Relaxed crystal structures

Li3CrV2O6 (C2/m), relaxed in r2SCAN+U:
{"group": "C2/m", "cell": {"a": 12.876, "b": 2.912, "c": 5.856, "beta": 104.01}, "sites": [["Li", "2a", 0, 0, 0], ["Li", "4i", 0.3366, 0, 0.6682], ["Cr", "2c", 0, 0, 0.5], ["V", "4i", 0.3338, 0, 0.1662], ["O", "4i", 0.1611, 0, 0.5952], ["O", "4i", 0.1691, 0, 0.0716], ["O", "4i", 0.4973, 0, 0.2658]]}

CrWO3F3 (R3), relaxed in r2SCAN+U:
{"group": "R3", "cell": {"a": 5.19, "c": 13.34}, "sites": [["Cr", "3a", 0, 0, 0], ["W", "3a", 0, 0, 0.5232], ["O", "9b", 0.5863, -0.0004, 0.2514], ["F", "9b", 0.42, 0.0097, 0.7513]]}

CrReO3F3 (P1), relaxed in r2SCAN+U:
{"group": "P1", "cell": {"a": 5.113, "b": 5.125, "c": 5.299, "alpha": 118.86, "beta": 90.2, "gamma": 119.53}, "sites": [["Cr", "1a", 0, 0, 0], ["Re", "1a", 0.4789, 0.956, 0.4327], ["O", "1a", 0.1506, 0.9249, 0.2758], ["O", "1a", 0.3507, 0.5096, 0.2538], ["O", "1a", 0.7355, 0.0936, 0.2328], ["F", "1a", 0.258, 0.9033, 0.7521], ["F", "1a", 0.6543, 0.4877, 0.751], ["F", "1a", 0.8569, 0.1055, 0.734]]}

CrTeO3F3 (R3), relaxed in r2SCAN+U:
{"group": "R3", "cell": {"a": 5.014, "c": 13.256}, "sites": [["Cr", "3a", 0, 0, 0], ["Te", "3a", 0, 0, 0.528], ["O", "9b", 0.6438, 0.0042, 0.2582], ["F", "9b", 0.3956, 0.0202, 0.7612]]}

CrReO4F2 (P1), relaxed in r2SCAN+U:
{"group": "P1", "cell": {"a": 5.066, "b": 5.077, "c": 5.281, "alpha": 117.8, "beta": 92.7, "gamma": 118.32}, "sites": [["Cr", "1a", 0, 0, 0], ["Re", "1a", 0.5081, 0.9603, 0.4508], ["O", "1a", 0.1698, 0.9256, 0.2796], ["O", "1a", 0.3507, 0.5028, 0.2517], ["O", "1a", 0.7382, 0.0836, 0.2441], ["F", "1a", 0.2444, 0.8953, 0.7491], ["F", "1a", 0.6492, 0.4976, 0.7491], ["O", "1a", 0.8186, 0.0955, 0.7527]]}

CrWO3F3 (P1), relaxed in r2SCAN+U:
{"group": "P1", "cell": {"a": 5.209, "b": 5.209, "c": 5.338, "alpha": 119.03, "beta": 90.14, "gamma": 119.69}, "sites": [["Cr", "1a", 0, 0, 0], ["W", "1a", 0.432, 0.9418, 0.4773], ["O", "1a", 0.1662, 0.9233, 0.2531], ["O", "1a", 0.3256, 0.499, 0.2467], ["F", "1a", 0.7455, 0.0902, 0.2576], ["O", "1a", 0.2469, 0.9187, 0.7492], ["F", "1a", 0.6644, 0.4947, 0.7435], ["F", "1a", 0.828, 0.0893, 0.7429]]}

CrWO4F2 (P1), relaxed in r2SCAN+U:
{"group": "P1", "cell": {"a": 5.069, "b": 5.076, "c": 5.222, "alpha": 117.78, "beta": 92.1, "gamma": 118.44}, "sites": [["Cr", "1a", 0, 0, 0], ["W", "1a", 0.4608, 0.9485, 0.5017], ["O", "1a", 0.1503, 0.9242, 0.2496], ["O", "1a", 0.3265, 0.4953, 0.2434], ["F", "1a", 0.7303, 0.0924, 0.2448], ["O", "1a", 0.2315, 0.906, 0.7475], ["F", "1a", 0.6434, 0.499, 0.743], ["O", "1a", 0.8279, 0.0924, 0.753]]}

CrMoO3F3 (R3), relaxed in r2SCAN+U:
{"group": "R3", "cell": {"a": 5.169, "c": 13.309}, "sites": [["Cr", "3a", 0, 0, 0], ["Mo", "3a", 0, 0, 0.5232], ["O", "9b", 0.5885, -0.0018, 0.2496], ["F", "9b", 0.4131, 0.0068, 0.7492]]}
